Relaxed structures: P63/mmc Zr(0001) on P-6m2 GaSe(0001)

4 cells of Zr(0001) on 3 of GaSe(0001), with [2-1-10] along [1-100]; the film is strained by +0.6% and +0.6% in the plane and −0.3% along its normal. The learned potential PET-MAD placed the film on the substrate, for up to three pairs of terminations. DFT then relaxed up to 6 Å on each side of the interface, with the rest of the substrate held and the rest of the film rigid, and the same atoms of each slab alone.

The interface (Ga24Se24Zr20), relaxed in r2SCAN+rVV10:
68
Lattice="0 6.5122 0 -5.6397 -3.2561 0 0 0 56" pbc="T T F"
Se -3.761 -2.167 7.317
Se -1.881 1.089 7.317
Se -0.001 4.345 7.317
Ga -3.762 0.003 8.479
Ga -0.002 0.003 8.479
Ga -1.882 3.259 8.479
Ga -3.759 0 10.919
Ga -5.639 3.256 10.919
Ga -1.879 3.256 10.919
Se -3.76 -2.171 12.08
Se -1.88 1.085 12.08
Se 0 4.341 12.08
Se -3.76 0 15.347
Se 0 0 15.347
Se -1.88 3.256 15.347
Ga -1.88 -1.085 16.504
Ga -3.76 2.171 16.504
Ga 0 2.171 16.504
Ga -1.88 -1.085 18.936
Ga -3.76 2.171 18.936
Ga 0 2.171 18.936
Se -3.76 0 20.093
Se 0 0 20.093
Se -1.88 3.256 20.093
Se -3.76 -2.171 23.36
Se -1.88 1.085 23.36
Se 0 4.341 23.36
Ga -3.76 0 24.518
Ga 0 0 24.518
Ga -1.88 3.256 24.518
Ga -3.76 0 26.95
Ga 0 0 26.95
Ga -1.88 3.256 26.95
Se -3.76 -2.171 28.108
Se -1.88 1.085 28.108
Se 0 4.341 28.108
Se -3.76 0 31.375
Se 0 0 31.375
Se -1.88 3.256 31.375
Ga -0.013 2.138 32.475
Ga -3.737 2.199 32.473
Ga -1.832 5.4 32.685
Ga -4.436 2.268 34.799
Ga -0.392 2.728 34.804
Ga -1.287 5.094 35.161
Se -3.661 -0.03 35.548
Se -1.043 1.573 36.891
Se -3.741 3.405 36.883
Zr -5.418 1 37.449
Zr -2.413 -0.744 37.878
Zr -5.224 -2.394 38.903
Zr -2.355 2.573 38.907
Zr -3.935 0.177 40.644
Zr -1.034 5.016 40.698
Zr -1.016 1.757 41.325
Zr -3.8 3.454 41.316
Zr -2.9 -1.527 43.65
Zr -0.08 0.101 43.65
Zr -2.9 1.729 43.65
Zr -0.08 3.357 43.65
Zr -3.841 0.093 46.254
Zr -1.022 1.721 46.254
Zr -3.841 3.349 46.254
Zr -1.022 4.977 46.254
Zr -2.915 -1.54 48.671
Zr -0.095 0.088 48.671
Zr -2.915 1.717 48.671
Zr -0.095 3.345 48.671

The strained slab of P63/mmc Zr(0001) alone (Zr20), relaxed in r2SCAN+rVV10:
20
Lattice="0 6.5122 0 -5.6397 -3.2561 0 0 0 23.04" pbc="T T F"
Zr -2.82 -1.385 6.506
Zr -5.639 0.241 6.51
Zr -0.006 0.241 6.508
Zr -2.819 1.869 6.508
Zr -3.764 0.232 8.902
Zr -0.945 1.86 8.903
Zr -3.767 3.488 8.899
Zr -0.946 5.114 8.903
Zr -2.826 -1.395 11.518
Zr -0.006 0.233 11.518
Zr -2.826 1.861 11.518
Zr -0.006 3.489 11.518
Zr -3.767 0.225 14.122
Zr -0.948 1.853 14.122
Zr -3.767 3.482 14.122
Zr -0.948 5.109 14.122
Zr -2.84 -1.407 16.539
Zr -0.021 0.221 16.539
Zr -2.84 1.849 16.539
Zr -0.021 3.477 16.539

The interface (Ga24Se24Zr20), relaxed in r2SCAN+rVV10:
68
Lattice="0 6.5122 0 -5.6397 -3.2561 0 0 0 56" pbc="T T F"
Se -3.761 0.003 7.216
Se -0.001 0.003 7.216
Se -1.881 3.259 7.216
Ga -1.882 -1.083 8.377
Ga -3.762 2.173 8.377
Ga -0.002 2.173 8.377
Ga -5.639 -1.085 10.818
Ga -3.759 2.171 10.818
Ga -1.879 5.427 10.818
Se -3.76 0 11.979
Se 0 0 11.979
Se -1.88 3.256 11.979
Se -3.76 -2.171 15.246
Se -1.88 1.085 15.246
Se 0 4.341 15.246
Ga -3.76 0 16.404
Ga 0 0 16.404
Ga -1.88 3.256 16.404
Ga -3.76 0 18.836
Ga 0 0 18.836
Ga -1.88 3.256 18.836
Se -3.76 -2.171 19.994
Se -1.88 1.085 19.994
Se 0 4.341 19.994
Se -3.76 0 23.261
Se 0 0 23.261
Se -1.88 3.256 23.261
Ga -1.88 -1.085 24.418
Ga -3.76 2.171 24.418
Ga 0 2.171 24.418
Ga -1.88 -1.085 26.849
Ga -3.76 2.171 26.849
Ga 0 2.171 26.849
Se -3.76 0 28.007
Se 0 0 28.007
Se -1.88 3.256 28.007
Se -3.76 -2.171 31.274
Se -1.88 1.085 31.274
Se 0 4.341 31.274
Ga -5.608 -3.216 32.435
Ga -3.807 -0.015 32.399
Ga -1.872 3.239 32.479
Ga -0.761 -0.297 34.698
Ga -3.291 -0.276 34.755
Ga -1.625 3.325 35.035
Se -5.151 1.197 35.959
Se -3.428 4.466 36.55
Se -1.327 1.299 36.689
Zr -2.472 -0.4 38.599
Zr -5.179 -1.998 38.725
Zr -5.299 1.161 38.725
Zr -2.397 2.933 38.691
Zr -3.384 1.252 41.148
Zr -0.575 6.12 41.15
Zr -0.574 2.838 41.235
Zr -3.352 4.515 41.203
Zr -5.26 -2.022 43.741
Zr -2.44 -0.394 43.741
Zr -5.26 1.234 43.741
Zr -2.44 2.862 43.741
Zr -3.382 1.226 46.345
Zr -0.562 2.854 46.345
Zr -3.382 4.482 46.345
Zr -0.562 6.11 46.345
Zr -5.275 -2.035 48.763
Zr -2.455 -0.407 48.763
Zr -5.275 1.221 48.763
Zr -2.455 2.849 48.763
